Relaxed structures from a DFT study of Ni on Si's site at the Si core of the basal 30° Shockley partial in SiC (P63mc)

They can include metastable forms and reference structures, such as a clean host or a free molecule. Learned potentials proposed many of the starting structures, and made any amorphous part.

The defect in the perfect supercell (C448NiSi447, net moment 2 μB), relaxed in r2SCAN:
896
Lattice="18.6574 -20.1532 -1.5388 18.6574 20.1532 1.5388 0 0 12.3107" pbc="T T T"
Si 17.77 -17.635 0.006
C 17.769 -15.739 0.002
Si 15.992 -15.116 0.003
Si 21.324 -15.115 0.001
C 15.992 -13.227 0.002
C 21.323 -13.226 0.001
Si 14.215 -12.596 0.001
Si 19.546 -12.596 0.001
Si 24.877 -12.595 0
C 14.215 -10.701 0
C 19.546 -10.701 0.001
C 24.877 -10.701 0.001
Si 10.661 -10.078 -0.001
Si 15.992 -10.078 0
Si 21.323 -10.077 0.001
Si 26.653 -10.078 0.001
C 10.661 -8.189 -0.001
C 15.992 -8.189 0
C 21.323 -8.189 0.001
C 26.653 -8.189 0.001
Si 7.108 -7.558 -0.003
Si 12.438 -7.558 -0.001
Si 17.769 -7.558 0
Si 23.099 -7.558 0.001
Si 28.43 -7.558 0.001
C 7.108 -5.664 -0.004
C 12.438 -5.663 -0.001
C 17.769 -5.663 0
C 23.099 -5.663 0.001
C 28.429 -5.664 0.002
Si 5.332 -5.038 -0.007
Si 10.662 -5.04 -0.002
Si 15.992 -5.04 0
Si 21.322 -5.04 0.001
Si 26.653 -5.04 0.002
Si 31.983 -5.041 0.002
C 10.662 -3.151 -0.003
C 15.992 -3.151 -0.001
C 21.323 -3.151 0
C 26.653 -3.151 0.002
C 31.981 -3.152 0.004
C 5.346 -3.149 -0.015
Si 3.569 -2.51 -0.022
Si 8.886 -2.519 -0.004
Si 14.216 -2.52 -0.001
Si 19.546 -2.52 0
Si 24.876 -2.52 0.001
Si 30.205 -2.52 0.003
C 3.563 -0.619 -0.004
C 8.886 -0.624 -0.003
C 14.216 -0.625 -0.001
C 19.546 -0.626 0
C 24.876 -0.625 0.001
C 30.207 -0.625 0.003
C 35.543 -0.63 0.01
Si 0.008 -0.012 0.013
Si 15.992 -0.002 -0.001
Si 21.323 -0.002 0
Si 26.653 -0.001 0.002
Si 31.984 -0.001 0.005
Si 18.655 -20.15 1.55
C 18.654 -18.256 1.55
Si 20.435 -17.632 1.539
C 15.104 -15.739 1.542
C 20.435 -15.737 1.54
Si 18.657 -15.115 1.542
C 13.327 -13.227 1.54
C 18.657 -13.226 1.54
C 23.989 -13.225 1.54
Si 16.88 -12.596 1.54
Si 22.212 -12.595 1.54
C 11.55 -10.701 1.538
C 16.88 -10.701 1.54
C 22.211 -10.701 1.54
Si 13.326 -10.078 1.539
Si 18.657 -10.078 1.54
Si 23.988 -10.077 1.54
C 7.995 -8.189 1.537
C 13.327 -8.189 1.538
C 18.657 -8.189 1.539
C 23.988 -8.189 1.54
C 29.318 -8.189 1.54
Si 9.772 -7.558 1.537
Si 15.103 -7.558 1.539
Si 20.434 -7.558 1.54
Si 25.765 -7.558 1.54
C 9.772 -5.663 1.537
C 15.103 -5.663 1.538
C 20.434 -5.663 1.539
C 25.765 -5.663 1.54
C 31.094 -5.664 1.541
Si 7.995 -5.039 1.535
Si 13.327 -5.04 1.538
Si 18.657 -5.04 1.539
Si 23.988 -5.039 1.54
Si 29.318 -5.04 1.541
C 7.997 -3.15 1.535
C 13.327 -3.151 1.537
C 18.657 -3.151 1.539
C 23.988 -3.151 1.54
C 29.317 -3.151 1.542
Si 6.22 -2.517 1.53
Si 11.55 -2.52 1.537
Si 16.881 -2.52 1.538
Si 22.211 -2.52 1.539
Si 27.541 -2.52 1.541
Si 32.865 -2.52 1.544
C 6.222 -0.622 1.536
C 11.551 -0.625 1.537
C 16.881 -0.625 1.538
C 22.211 -0.625 1.539
C 27.541 -0.625 1.541
C 32.872 -0.625 1.543
Si 2.675 0.005 1.539
Si 7.998 0 1.536
Si 13.327 -0.002 1.538
Si 18.658 -0.002 1.539
Si 23.988 -0.001 1.54
Si 29.318 -0.001 1.542
Si 34.65 0 1.547
C 2.676 1.899 1.54
C 7.998 1.889 1.538
C 13.328 1.887 1.538
C 18.658 1.887 1.539
C 23.988 1.887 1.54
C 29.319 1.888 1.541
C 34.65 1.888 1.543
Si 4.448 2.525 1.538
Si 9.774 2.519 1.538
Si 15.104 2.518 1.538
Si 20.435 2.518 1.539
Si 25.765 2.518 1.54
Si 31.096 2.519 1.542
C 4.446 4.418 1.539
C 9.774 4.414 1.538
C 15.104 4.412 1.538
C 20.435 4.412 1.538
C 25.765 4.413 1.54
C 31.096 4.413 1.541
Si 7.997 5.038 1.539
Si 13.327 5.036 1.539
Si 18.658 5.035 1.538
Si 23.988 5.036 1.539
Si 29.319 5.037 1.54
C 7.997 6.927 1.539
C 13.326 6.925 1.539
C 18.657 6.924 1.538
C 23.988 6.925 1.538
C 29.319 6.926 1.539
Si 11.55 7.556 1.539
Si 16.88 7.554 1.538
Si 22.211 7.555 1.538
Si 27.542 7.557 1.539
C 16.88 9.448 1.539
C 22.211 9.45 1.537
C 11.549 9.451 1.54
C 27.542 9.452 1.538
Si 13.326 10.074 1.539
Si 18.657 10.07 1.538
Si 23.988 10.074 1.537
C 13.325 11.963 1.54
C 18.657 11.958 1.537
C 23.988 11.963 1.535
Si 15.102 12.592 1.54
Si 20.436 12.586 1.533
C 15.102 14.487 1.54
C 20.435 14.476 1.527
Si 18.658 15.083 1.538
C 18.643 16.944 1.503
C 0.907 -0.56 1.57
Si 16.883 17.631 1.566
C 21.383 16.988 3.034
Si 17.767 -17.629 3.085
C 17.768 -15.736 3.082
Si 15.991 -15.114 3.081
Si 21.323 -15.115 3.079
C 15.992 -13.226 3.079
C 21.323 -13.226 3.079
Si 14.215 -12.596 3.079
Si 19.546 -12.596 3.079
Si 24.877 -12.595 3.078
C 14.215 -10.701 3.078
C 19.546 -10.701 3.079
C 24.877 -10.701 3.079
Si 10.661 -10.078 3.077
Si 15.992 -10.078 3.078
Si 21.323 -10.077 3.078
Si 26.653 -10.077 3.079
C 10.661 -8.189 3.076
C 15.992 -8.189 3.078
C 21.323 -8.189 3.078
C 26.653 -8.189 3.079
Si 7.106 -7.557 3.075
Si 12.438 -7.558 3.077
Si 17.769 -7.558 3.078
Si 23.099 -7.558 3.079
Si 28.43 -7.558 3.079
C 7.105 -5.662 3.073
C 12.438 -5.663 3.076
C 17.769 -5.663 3.078
C 23.099 -5.663 3.079
C 28.43 -5.663 3.08
Si 5.326 -5.038 3.07
Si 10.661 -5.039 3.075
Si 15.992 -5.04 3.077
Si 21.323 -5.04 3.078
Si 26.653 -5.04 3.079
Si 31.982 -5.04 3.081
C 10.662 -3.151 3.075
C 15.992 -3.151 3.077
C 21.323 -3.151 3.078
C 26.653 -3.151 3.08
C 31.979 -3.151 3.083
C 5.327 -3.149 3.067
Si 3.541 -2.503 3.066
Si 8.885 -2.519 3.074
Si 14.216 -2.52 3.076
Si 19.546 -2.52 3.078
Si 24.876 -2.52 3.079
Si 30.204 -2.52 3.081
C 3.56 -0.616 3.079
C 8.886 -0.624 3.075
C 14.216 -0.625 3.076
C 19.546 -0.626 3.077
C 24.876 -0.625 3.079
C 30.206 -0.625 3.081
C 35.532 -0.62 3.087
Si 5.335 0.003 3.076
Si 10.662 -0.001 3.076
Si 15.992 -0.002 3.077
Si 21.323 -0.002 3.078
Si 26.653 -0.001 3.079
Si 31.983 -0.001 3.082
C 5.334 1.891 3.077
C 10.662 1.888 3.077
C 15.993 1.887 3.077
C 21.323 1.887 3.078
C 26.653 1.887 3.079
C 31.984 1.888 3.081
Si 7.11 2.521 3.077
Si 12.439 2.518 3.077
Si 17.769 2.518 3.077
Si 23.1 2.518 3.078
Si 28.43 2.519 3.08
Si 33.761 2.519 3.082
C 7.109 4.415 3.078
C 12.439 4.413 3.077
C 17.769 4.412 3.077
C 23.1 4.413 3.078
C 28.43 4.413 3.079
Si 5.333 5.04 3.078
Si 10.662 5.037 3.078
Si 15.992 5.036 3.077
Si 21.323 5.036 3.077
Si 26.654 5.037 3.078
Si 31.984 5.037 3.08
C 10.662 6.926 3.078
C 15.992 6.924 3.078
C 21.323 6.924 3.077
C 26.654 6.926 3.078
Si 8.885 7.557 3.078
Si 14.215 7.555 3.078
Si 19.546 7.555 3.077
Si 24.877 7.556 3.077
Si 30.207 7.557 3.078
C 14.214 9.449 3.078
C 19.546 9.449 3.077
C 8.884 9.452 3.078
C 24.876 9.451 3.076
Si 10.661 10.075 3.079
Si 15.991 10.072 3.078
Si 21.323 10.073 3.076
Si 26.653 10.075 3.076
C 15.989 11.959 3.078
C 21.322 11.961 3.075
Si 12.437 12.594 3.079
Si 17.765 12.586 3.077
Si 23.099 12.593 3.073
C 17.762 14.477 3.074
C 23.1 14.488 3.07
Si 15.989 15.11 3.08
Si 21.312 15.111 3.061
C 15.981 16.999 3.087
Ni 19.546 17.63 3.084
C 18.657 -18.263 4.622
Si 20.434 -17.633 4.618
C 15.103 -15.739 4.62
C 20.434 -15.738 4.618
Si 18.657 -15.114 4.62
C 13.326 -13.227 4.618
C 18.658 -13.226 4.619
C 23.989 -13.226 4.617
Si 16.88 -12.596 4.618
Si 22.211 -12.595 4.617
C 11.55 -10.701 4.616
C 16.88 -10.701 4.617
C 22.211 -10.701 4.617
Si 13.326 -10.078 4.617
Si 18.657 -10.078 4.617
Si 23.988 -10.077 4.617
C 7.995 -8.189 4.614
C 13.327 -8.189 4.616
C 18.657 -8.189 4.617
C 23.988 -8.189 4.617
C 29.318 -8.189 4.618
Si 9.772 -7.558 4.615
Si 15.103 -7.558 4.616
Si 20.434 -7.558 4.617
Si 25.765 -7.558 4.618
C 9.772 -5.663 4.614
C 15.103 -5.663 4.616
C 20.434 -5.663 4.617
C 25.765 -5.663 4.618
C 31.094 -5.664 4.619
Si 7.994 -5.039 4.612
Si 13.327 -5.04 4.615
Si 18.657 -5.04 4.617
Si 23.988 -5.039 4.618
Si 29.318 -5.039 4.619
C 7.994 -3.15 4.611
C 13.327 -3.151 4.615
C 18.657 -3.151 4.616
C 23.988 -3.151 4.618
C 29.317 -3.151 4.62
Si 6.217 -2.517 4.611
Si 11.55 -2.52 4.614
Si 16.881 -2.52 4.616
Si 22.211 -2.52 4.617
Si 27.54 -2.52 4.619
Si 32.862 -2.518 4.625
C 0.888 -0.618 4.626
C 6.221 -0.623 4.614
C 11.551 -0.625 4.614
C 16.881 -0.625 4.616
C 22.211 -0.625 4.617
C 27.541 -0.625 4.619
C 32.869 -0.624 4.622
Si 2.665 0.005 4.616
Si 7.998 0 4.614
Si 13.328 -0.002 4.615
Si 18.658 -0.002 4.616
Si 23.988 -0.001 4.617
Si 29.318 -0.001 4.62
Si 34.646 0.002 4.623
C 2.666 1.891 4.618
C 7.998 1.888 4.616
C 13.328 1.887 4.616
C 18.658 1.887 4.616
C 23.988 1.887 4.617
C 29.319 1.888 4.619
C 34.648 1.89 4.623
Si 4.444 2.521 4.616
Si 9.774 2.519 4.616
Si 15.104 2.518 4.616
Si 20.435 2.518 4.617
Si 25.765 2.518 4.618
Si 31.096 2.519 4.62
C 4.443 4.415 4.616
C 9.774 4.414 4.616
C 15.104 4.412 4.616
C 20.434 4.412 4.616
C 25.765 4.413 4.617
C 31.096 4.414 4.619
Si 7.997 5.038 4.617
Si 13.327 5.036 4.616
Si 18.658 5.036 4.616
Si 23.988 5.037 4.617
Si 29.319 5.037 4.618
C 7.997 6.927 4.617
C 13.327 6.925 4.617
C 18.657 6.924 4.616
C 23.988 6.925 4.616
C 29.319 6.926 4.617
Si 11.55 7.556 4.617
Si 16.88 7.555 4.616
Si 22.211 7.556 4.616
Si 27.542 7.557 4.616
C 16.88 9.449 4.616
C 11.549 9.451 4.617
C 22.211 9.45 4.615
C 27.542 9.452 4.615
Si 13.326 10.074 4.617
Si 18.657 10.072 4.616
Si 23.988 10.075 4.615
C 13.325 11.963 4.618
C 18.656 11.961 4.615
C 23.987 11.964 4.614
Si 15.102 12.593 4.617
Si 20.432 12.596 4.612
C 15.101 14.488 4.619
C 20.429 14.493 4.606
Si 18.649 15.113 4.604
Si 16.86 17.641 4.626
C 18.593 16.986 4.658
Si 5.329 -5.038 6.149
C 5.328 -3.149 6.148
Si 3.551 -2.517 6.145
C 23.096 14.492 6.149
Si 21.318 15.118 6.145
C 21.316 17.008 6.142
Si 19.541 17.647 6.145
Si 17.769 -17.634 6.161
C 17.769 -15.739 6.159
Si 15.992 -15.116 6.159
Si 21.323 -15.115 6.156
C 15.992 -13.227 6.157
C 21.323 -13.226 6.156
Si 14.215 -12.596 6.157
Si 19.546 -12.596 6.157
Si 24.877 -12.596 6.156
C 14.215 -10.702 6.155
C 19.546 -10.701 6.156
C 24.877 -10.701 6.156
Si 10.661 -10.078 6.154
Si 15.992 -10.078 6.156
Si 21.323 -10.077 6.156
Si 26.653 -10.078 6.156
C 10.661 -8.189 6.154
C 15.992 -8.189 6.155
C 21.323 -8.189 6.156
C 26.653 -8.189 6.157
Si 7.107 -7.557 6.152
Si 12.438 -7.558 6.154
Si 17.769 -7.558 6.156
Si 23.099 -7.558 6.156
Si 28.43 -7.558 6.157
C 7.106 -5.662 6.151
C 12.438 -5.663 6.154
C 17.769 -5.663 6.155
C 23.099 -5.663 6.156
C 28.43 -5.663 6.158
Si 10.661 -5.039 6.153
Si 15.992 -5.04 6.155
Si 21.323 -5.039 6.156
Si 26.653 -5.039 6.157
Si 31.982 -5.04 6.159
C 10.661 -3.151 6.152
C 15.992 -3.151 6.154
C 21.323 -3.151 6.156
C 26.653 -3.151 6.158
C 31.978 -3.151 6.163
Si 8.885 -2.519 6.151
Si 14.216 -2.52 6.154
Si 19.546 -2.52 6.155
Si 24.876 -2.52 6.157
Si 30.204 -2.52 6.161
C 3.554 -0.623 6.153
C 8.886 -0.625 6.153
C 14.216 -0.625 6.154
C 19.546 -0.626 6.155
C 24.876 -0.625 6.157
C 30.206 -0.625 6.159
C 35.537 -0.624 6.161
Si -0.001 0.001 6.162
Si 5.331 0 6.153
Si 10.663 -0.001 6.153
Si 15.993 -0.002 6.154
Si 21.323 -0.002 6.156
Si 26.653 -0.001 6.157
Si 31.982 -0.001 6.161
C 5.332 1.889 6.154
C 10.662 1.887 6.154
C 15.993 1.887 6.155
C 21.323 1.887 6.155
C 26.653 1.887 6.157
C 31.983 1.888 6.16
Si 7.109 2.519 6.154
Si 12.439 2.518 6.155
Si 17.769 2.518 6.155
Si 23.1 2.518 6.156
Si 28.43 2.519 6.158
Si 33.76 2.52 6.161
C 7.108 4.414 6.155
C 12.439 4.413 6.155
C 17.769 4.412 6.155
C 23.1 4.413 6.155
C 28.43 4.413 6.157
Si 5.331 5.038 6.155
Si 10.662 5.037 6.155
Si 15.992 5.036 6.155
Si 21.323 5.036 6.155
Si 26.654 5.037 6.156
Si 31.984 5.037 6.158
C 10.662 6.926 6.156
C 15.992 6.925 6.155
C 21.323 6.925 6.154
C 26.653 6.926 6.155
Si 8.885 7.557 6.156
Si 14.215 7.556 6.155
Si 19.546 7.555 6.154
Si 24.877 7.557 6.154
Si 30.207 7.557 6.156
C 19.546 9.45 6.154
C 8.884 9.452 6.156
C 14.215 9.45 6.156
C 24.876 9.452 6.153
Si 10.661 10.075 6.156
Si 15.991 10.073 6.155
Si 21.322 10.075 6.153
Si 26.653 10.076 6.154
C 15.99 11.962 6.156
C 21.321 11.965 6.151
Si 12.437 12.595 6.157
Si 17.767 12.592 6.154
Si 23.098 12.597 6.151
C 17.764 14.485 6.156
Si 15.989 15.115 6.158
C 15.974 17.003 6.168
C 18.659 -18.267 7.699
Si 20.435 -17.634 7.696
C 15.104 -15.741 7.698
C 20.435 -15.739 7.695
Si 18.658 -15.116 7.697
C 13.327 -13.228 7.695
C 18.658 -13.227 7.696
C 23.989 -13.226 7.695
Si 16.881 -12.596 7.696
Si 22.212 -12.596 7.695
C 11.55 -10.702 7.694
C 16.881 -10.701 7.695
C 22.211 -10.701 7.695
Si 13.327 -10.078 7.694
Si 18.657 -10.078 7.695
Si 23.988 -10.077 7.695
C 7.996 -8.189 7.691
C 13.327 -8.189 7.693
C 18.657 -8.189 7.695
C 23.988 -8.189 7.695
C 29.318 -8.189 7.695
Si 9.773 -7.558 7.692
Si 15.104 -7.558 7.694
Si 20.434 -7.558 7.695
Si 25.765 -7.558 7.695
C 9.773 -5.663 7.691
C 15.104 -5.663 7.694
C 20.434 -5.663 7.695
C 25.764 -5.663 7.696
C 31.094 -5.664 7.697
Si 7.996 -5.039 7.69
Si 13.327 -5.04 7.693
Si 18.657 -5.04 7.694
Si 23.988 -5.039 7.695
Si 29.318 -5.04 7.697
C 7.997 -3.15 7.689
C 13.327 -3.151 7.692
C 18.657 -3.151 7.694
C 23.988 -3.151 7.695
C 29.317 -3.151 7.699
Si 6.22 -2.519 7.687
Si 11.551 -2.52 7.691
Si 16.881 -2.52 7.694
Si 22.211 -2.52 7.695
Si 27.541 -2.52 7.697
Si 32.872 -2.52 7.7
C 0.889 -0.625 7.7
C 6.22 -0.624 7.69
C 11.551 -0.625 7.692
C 16.881 -0.626 7.694
C 22.211 -0.625 7.695
C 27.541 -0.625 7.697
C 32.873 -0.625 7.699
Si 2.667 0 7.694
Si 7.997 0 7.691
Si 13.328 -0.002 7.693
Si 18.658 -0.002 7.694
Si 23.988 -0.001 7.695
Si 29.318 -0.001 7.698
Si 34.65 -0.001 7.7
C 2.666 1.889 7.695
C 7.997 1.888 7.693
C 13.328 1.887 7.693
C 18.658 1.887 7.694
C 23.988 1.887 7.695
C 29.319 1.888 7.697
C 34.65 1.887 7.7
Si 4.443 2.52 7.694
Si 9.774 2.519 7.693
Si 15.104 2.518 7.694
Si 20.434 2.518 7.694
Si 25.765 2.518 7.695
Si 31.096 2.519 7.698
C 4.443 4.415 7.694
C 9.774 4.413 7.694
C 15.104 4.412 7.694
C 20.434 4.412 7.694
C 25.765 4.413 7.695
C 31.096 4.413 7.697
Si 7.997 5.038 7.694
Si 13.327 5.036 7.694
Si 18.658 5.036 7.694
Si 23.988 5.037 7.694
Si 29.319 5.037 7.696
C 7.996 6.926 7.694
C 13.327 6.925 7.694
C 18.657 6.924 7.693
C 23.988 6.926 7.693
C 29.319 6.926 7.695
Si 11.55 7.557 7.694
Si 16.881 7.555 7.694
Si 22.211 7.556 7.693
Si 27.542 7.557 7.694
C 11.55 9.451 7.695
C 16.88 9.45 7.694
C 22.211 9.451 7.692
C 27.542 9.452 7.693
Si 13.326 10.075 7.695
Si 18.657 10.074 7.693
Si 23.988 10.076 7.692
C 13.326 11.963 7.696
C 18.657 11.962 7.693
C 23.987 11.965 7.69
Si 15.103 12.594 7.695
Si 20.434 12.596 7.69
C 15.102 14.489 7.697
C 20.433 14.492 7.687
Si 18.656 15.114 7.69
C 18.654 17.003 7.695
Si 16.876 17.635 7.698
Si 17.771 -17.637 9.238
C 17.77 -15.741 9.236
Si 15.993 -15.117 9.236
Si 21.323 -15.115 9.234
C 15.992 -13.228 9.235
C 21.323 -13.227 9.234
Si 14.215 -12.597 9.234
Si 19.546 -12.596 9.235
Si 24.877 -12.595 9.233
C 14.215 -10.702 9.233
C 19.546 -10.701 9.234
C 24.877 -10.701 9.234
Si 10.661 -10.078 9.232
Si 15.992 -10.078 9.234
Si 21.323 -10.077 9.234
Si 26.653 -10.078 9.234
C 10.661 -8.189 9.231
C 15.992 -8.189 9.233
C 21.323 -8.189 9.234
C 26.653 -8.189 9.234
Si 7.108 -7.558 9.23
Si 12.438 -7.558 9.232
Si 17.769 -7.558 9.233
Si 23.099 -7.558 9.234
Si 28.43 -7.558 9.234
C 7.108 -5.663 9.229
C 12.438 -5.664 9.232
C 17.769 -5.663 9.233
C 23.099 -5.663 9.234
C 28.429 -5.664 9.235
Si 5.332 -5.039 9.227
Si 10.662 -5.04 9.23
Si 15.992 -5.04 9.232
Si 21.322 -5.04 9.234
Si 26.653 -5.04 9.235
Si 31.984 -5.041 9.236
C 5.335 -3.15 9.224
C 10.663 -3.151 9.229
C 15.992 -3.151 9.232
C 21.323 -3.151 9.233
C 26.652 -3.151 9.235
C 31.986 -3.152 9.239
Si 3.559 -2.519 9.222
Si 8.888 -2.519 9.227
Si 14.216 -2.52 9.232
Si 19.546 -2.52 9.233
Si 24.876 -2.52 9.234
Si 30.207 -2.52 9.238
C 3.556 -0.624 9.231
C 8.887 -0.625 9.229
C 14.216 -0.625 9.232
C 19.546 -0.626 9.233
C 24.876 -0.625 9.234
C 30.208 -0.625 9.237
C 35.54 -0.626 9.24
Si 0.002 -0.004 9.241
Si 5.333 0 9.23
Si 10.663 -0.001 9.231
Si 15.993 -0.002 9.232
Si 21.323 -0.002 9.233
Si 26.653 -0.001 9.235
Si 31.985 -0.002 9.238
C 5.332 1.889 9.232
C 10.663 1.888 9.232
C 15.993 1.887 9.232
C 21.323 1.887 9.233
C 26.653 1.887 9.235
C 31.985 1.887 9.237
Si 7.109 2.519 9.232
Si 12.439 2.518 9.232
Si 17.769 2.518 9.233
Si 23.1 2.518 9.233
Si 28.43 2.519 9.236
Si 33.762 2.517 9.238
C 7.108 4.414 9.233
C 12.439 4.413 9.232
C 17.769 4.412 9.232
C 23.1 4.413 9.233
C 28.43 4.413 9.235
Si 5.331 5.038 9.233
Si 10.662 5.037 9.232
Si 15.992 5.036 9.232
Si 21.323 5.036 9.232
Si 26.653 5.037 9.234
Si 31.984 5.037 9.236
C 10.662 6.926 9.233
C 15.992 6.924 9.232
C 21.323 6.925 9.232
C 26.653 6.926 9.233
Si 8.885 7.557 9.233
Si 14.215 7.556 9.233
Si 19.546 7.555 9.232
Si 24.877 7.557 9.232
Si 30.207 7.557 9.233
C 19.546 9.449 9.231
C 8.884 9.452 9.234
C 14.215 9.451 9.233
C 24.876 9.452 9.231
Si 10.661 10.075 9.234
Si 15.992 10.074 9.233
Si 21.323 10.074 9.23
Si 26.653 10.075 9.231
C 15.992 11.963 9.233
C 21.323 11.964 9.229
Si 12.438 12.594 9.235
Si 17.769 12.593 9.231
Si 23.099 12.595 9.229
C 17.769 14.489 9.231
C 23.099 14.49 9.227
Si 15.992 15.113 9.235
Si 21.322 15.114 9.226
C 15.992 17.002 9.24
C 21.324 17.003 9.225
Si 19.549 17.636 9.233
C 18.66 -18.267 10.778
Si 20.438 -17.634 10.775
C 15.104 -15.74 10.775
C 20.435 -15.739 10.773
Si 18.658 -15.116 10.774
C 13.327 -13.227 10.773
C 18.658 -13.227 10.773
C 23.989 -13.225 10.772
Si 16.881 -12.596 10.773
Si 22.212 -12.595 10.773
C 11.55 -10.702 10.771
C 16.881 -10.701 10.773
C 22.211 -10.701 10.773
Si 13.327 -10.078 10.772
Si 18.657 -10.078 10.773
Si 23.988 -10.077 10.773
C 7.996 -8.189 10.769
C 13.327 -8.189 10.771
C 18.657 -8.189 10.772
C 23.988 -8.189 10.773
C 29.318 -8.189 10.773
Si 9.773 -7.558 10.77
Si 15.103 -7.558 10.772
Si 20.434 -7.558 10.773
Si 25.765 -7.558 10.773
C 9.774 -5.664 10.769
C 15.104 -5.663 10.771
C 20.434 -5.663 10.772
C 25.764 -5.663 10.774
C 31.094 -5.664 10.774
Si 7.997 -5.039 10.767
Si 13.327 -5.04 10.771
Si 18.657 -5.04 10.772
Si 23.987 -5.039 10.773
Si 29.318 -5.04 10.774
C 8.002 -3.151 10.765
C 13.327 -3.151 10.77
C 18.657 -3.151 10.772
C 23.987 -3.151 10.773
C 29.318 -3.151 10.775
Si 6.228 -2.518 10.761
Si 11.551 -2.52 10.769
Si 16.881 -2.52 10.771
Si 22.211 -2.52 10.772
Si 27.541 -2.52 10.774
Si 32.873 -2.52 10.78
C 0.894 -0.63 10.78
C 6.224 -0.623 10.767
C 11.551 -0.625 10.77
C 16.881 -0.626 10.771
C 22.211 -0.625 10.772
C 27.542 -0.625 10.774
C 32.875 -0.626 10.778
Si 2.67 0.001 10.773
Si 7.999 0 10.768
Si 13.328 -0.002 10.77
Si 18.658 -0.002 10.772
Si 23.988 -0.001 10.773
Si 29.319 -0.001 10.775
Si 34.653 -0.004 10.78
C 2.667 1.889 10.773
C 7.998 1.889 10.77
C 13.328 1.887 10.771
C 18.658 1.887 10.771
C 23.988 1.887 10.773
C 29.319 1.887 10.774
C 34.651 1.885 10.778
Si 4.444 2.52 10.772
Si 9.775 2.519 10.771
Si 15.104 2.518 10.771
Si 20.435 2.518 10.772
Si 25.765 2.518 10.773
Si 31.096 2.518 10.775
C 4.443 4.415 10.772
C 9.774 4.414 10.771
C 15.104 4.412 10.771
C 20.435 4.412 10.771
C 25.765 4.413 10.773
C 31.096 4.413 10.774
Si 7.997 5.038 10.771
Si 13.327 5.036 10.771
Si 18.658 5.036 10.771
Si 23.988 5.037 10.772
Si 29.319 5.037 10.773
C 7.997 6.927 10.772
C 13.327 6.925 10.772
C 18.658 6.924 10.771
C 23.988 6.925 10.771
C 29.319 6.926 10.772
Si 11.55 7.556 10.772
Si 16.881 7.555 10.771
Si 22.212 7.555 10.77
Si 27.542 7.557 10.771
C 16.88 9.449 10.771
C 22.212 9.45 10.769
C 11.549 9.451 10.772
C 27.542 9.452 10.77
Si 13.326 10.074 10.772
Si 18.658 10.071 10.77
Si 23.988 10.075 10.769
C 13.326 11.963 10.773
C 18.658 11.959 10.768
C 23.988 11.964 10.768
Si 15.103 12.593 10.773
Si 20.435 12.592 10.768
C 15.103 14.489 10.774
C 20.435 14.488 10.766
Si 18.658 15.109 10.772
C 18.66 16.999 10.775
Si 16.884 17.633 10.78
Si 5.336 0.003 12.307
Si 10.663 -0.001 12.309
C 5.335 1.891 12.309
C 10.663 1.888 12.309
C 15.993 1.887 12.31
C 21.323 1.887 12.311
C 26.653 1.887 12.312
C 31.984 1.887 12.314
Si 7.111 2.521 12.309
Si 12.439 2.518 12.31
Si 17.769 2.518 12.31
Si 23.1 2.518 12.311
Si 28.43 2.519 12.313
Si 33.762 2.518 12.315
C 7.11 4.415 12.31
C 12.439 4.413 12.31
C 17.769 4.412 12.31
C 23.1 4.413 12.311
C 28.43 4.413 12.312
Si 5.333 5.04 12.31
Si 10.662 5.037 12.31
Si 15.992 5.036 12.31
Si 21.323 5.036 12.31
Si 26.654 5.037 12.311
Si 31.984 5.037 12.313
C 10.662 6.926 12.311
C 15.992 6.924 12.31
C 21.323 6.924 12.309
C 26.654 6.926 12.31
Si 8.885 7.557 12.311
Si 14.215 7.555 12.311
Si 19.546 7.554 12.31
Si 24.877 7.556 12.31
Si 30.207 7.557 12.311
C 14.214 9.449 12.311
C 19.546 9.448 12.309
C 8.884 9.452 12.311
C 24.877 9.451 12.309
Si 10.661 10.075 12.311
Si 15.991 10.071 12.311
Si 21.323 10.072 12.307
Si 26.653 10.075 12.309
C 15.99 11.959 12.311
C 21.324 11.959 12.305
Si 12.437 12.594 12.312
Si 17.767 12.584 12.307
Si 23.1 12.594 12.307
C 17.765 14.474 12.303
C 23.101 14.489 12.305
Si 15.993 15.108 12.314
Si 21.325 15.11 12.304
C 15.998 16.998 12.319
C 21.335 17 12.298
Si 19.567 17.632 12.32
